Relaxed crystal structures

MgNi2Sn (Fm-3m), relaxed in r2SCAN:
{"group": "Fm-3m", "cell": {"a": 6.11}, "sites": [["Mg", "4a", 0, 0, 0], ["Ni", "8c", 0.25, 0.25, 0.25], ["Sn", "4b", 0.5, 0.5, 0.5]]}

Mg2Ni5In3 (R-3m), relaxed in r2SCAN:
{"group": "R-3m", "cell": {"a": 4.343, "c": 26.616}, "sites": [["In", "3a", 0, 0, 0], ["In", "6c", 0, 0, 0.2024], ["Mg", "6c", 0, 0, 0.3996], ["Ni", "6c", 0, 0, 0.1009], ["Ni", "6c", 0, 0, 0.3011], ["Ni", "3b", 0, 0, 0.5]]}

Mg3Ni4Bi3 (P3m1), relaxed in r2SCAN:
{"group": "P3m1", "cell": {"a": 4.423, "c": 10.716}, "sites": [["Mg", "1a", 0, 0, 0], ["Mg", "1c", "2/3", "1/3", 0.3248], ["Mg", "1b", "1/3", "2/3", 0.6524], ["Ni", "1a", 0, 0, 0.2425], ["Ni", "1c", "2/3", "1/3", 0.5852], ["Ni", "1b", "1/3", "2/3", 0.9073], ["Ni", "1a", 0, 0, 0.7381], ["Bi", "1a", 0, 0, 0.4879], ["Bi", "1c", "2/3", "1/3", 0.8333], ["Bi", "1b", "1/3", "2/3", 0.1618]]}

MgNi2Ga (Fm-3m), relaxed in r2SCAN:
{"group": "Fm-3m", "cell": {"a": 5.85}, "sites": [["Mg", "4a", 0, 0, 0], ["Ni", "8c", 0.25, 0.25, 0.25], ["Ga", "4b", 0.5, 0.5, 0.5]]}

Mg2Ni4In3 (R-3m), relaxed in r2SCAN:
{"group": "R-3m", "cell": {"a": 4.334, "c": 26.277}, "sites": [["In", "3a", 0, 0, 0], ["In", "6c", 0, 0, 0.1985], ["Mg", "6c", 0, 0, 0.4015], ["Ni", "6c", 0, 0, 0.0976], ["Ni", "6c", 0, 0, 0.2983]]}

Mg2Ni5In3 (R-3m), relaxed in PBEsol:
{"group": "R-3m", "cell": {"a": 4.326, "c": 26.519}, "sites": [["In", "3a", 0, 0, 0], ["In", "6c", 0, 0, 0.2024], ["Mg", "6c", 0, 0, 0.3996], ["Ni", "6c", 0, 0, 0.101], ["Ni", "6c", 0, 0, 0.301], ["Ni", "3b", 0, 0, 0.5]]}
